Relaxed crystal structures

TaRu7 (P-6m2), relaxed in r2SCAN:
{"group": "P-6m2", "cell": {"a": 5.467, "c": 4.331}, "sites": [["Ta", "1a", 0, 0, 0], ["Ru", "1d", "1/3", "2/3", 0.5], ["Ru", "3j", 0.4965, 0.5035, 0], ["Ru", "3k", 0.8284, 0.1716, 0.5]]}

TaCrRu2 (Fm-3m), relaxed in r2SCAN:
{"group": "Fm-3m", "cell": {"a": 6.177}, "sites": [["Ta", "4a", 0, 0, 0], ["Cr", "4b", 0.5, 0.5, 0.5], ["Ru", "8c", 0.25, 0.25, 0.25]]}

TaVRu2 (I4/mmm), relaxed in PBEsol:
{"group": "I4/mmm", "cell": {"a": 4.217, "c": 6.478}, "sites": [["Ta", "2a", 0, 0, 0], ["V", "2b", 0, 0, 0.5], ["Ru", "4d", 0, 0.5, 0.25]]}

TaCoRu2 (Fm-3m), relaxed in r2SCAN:
{"group": "Fm-3m", "cell": {"a": 6.111}, "sites": [["Ta", "4a", 0, 0, 0], ["Co", "4b", 0.5, 0.5, 0.5], ["Ru", "8c", 0.25, 0.25, 0.25]]}

TaCo3Ru4 (P-6m2), relaxed in r2SCAN:
{"group": "P-6m2", "cell": {"a": 5.387, "c": 4.178}, "sites": [["Ta", "1a", 0, 0, 0], ["Ru", "1d", "1/3", "2/3", 0.5], ["Co", "3j", 0.4903, 0.5097, 0], ["Ru", "3k", 0.8242, 0.1758, 0.5]]}

TaFe3Ru4 (P-6m2), relaxed in r2SCAN:
{"group": "P-6m2", "cell": {"a": 5.458, "c": 4.218}, "sites": [["Ta", "1a", 0, 0, 0], ["Ru", "1d", "1/3", "2/3", 0.5], ["Fe", "3j", 0.4889, 0.5111, 0], ["Ru", "3k", 0.8246, 0.1754, 0.5]]}

Ta3FeRu4 (Pbam), relaxed in r2SCAN:
{"group": "Pbam", "cell": {"a": 5.434, "b": 10.477, "c": 4.225}, "sites": [["Ta", "2a", 0, 0, 0], ["Ta", "4h", 0.3382, 0.1423, 0.5], ["Fe", "2c", 0, 0.5, 0], ["Ru", "4g", 0.1042, 0.2394, 0], ["Ru", "4h", 0.3142, 0.394, 0.5]]}

TaCo3Ru4 (Im-3m), relaxed in r2SCAN:
{"group": "Im-3m", "cell": {"a": 6.031}, "sites": [["Ta", "2a", 0, 0, 0], ["Co", "6b", 0, 0.5, 0.5], ["Ru", "8c", 0.25, 0.25, 0.25]]}

TaCo3Ru4 (Im-3m), no spin, relaxed in r2SCAN:
{"group": "Im-3m", "cell": {"a": 5.916}, "sites": [["Ta", "2a", 0, 0, 0], ["Co", "6b", 0, 0.5, 0.5], ["Ru", "8c", 0.25, 0.25, 0.25]]}

TaV3Ru4 (Im-3m), relaxed in r2SCAN:
{"group": "Im-3m", "cell": {"a": 6.094}, "sites": [["Ta", "2a", 0, 0, 0], ["V", "6b", 0, 0.5, 0.5], ["Ru", "8c", 0.25, 0.25, 0.25]]}

TaCoRu2 (P4/mmm), relaxed in r2SCAN:
{"group": "P4/mmm", "cell": {"a": 3.144, "c": 5.758}, "sites": [["Ta", "1a", 0, 0, 0], ["Co", "1b", 0, 0, 0.5], ["Ru", "2h", 0.5, 0.5, 0.2644]]}
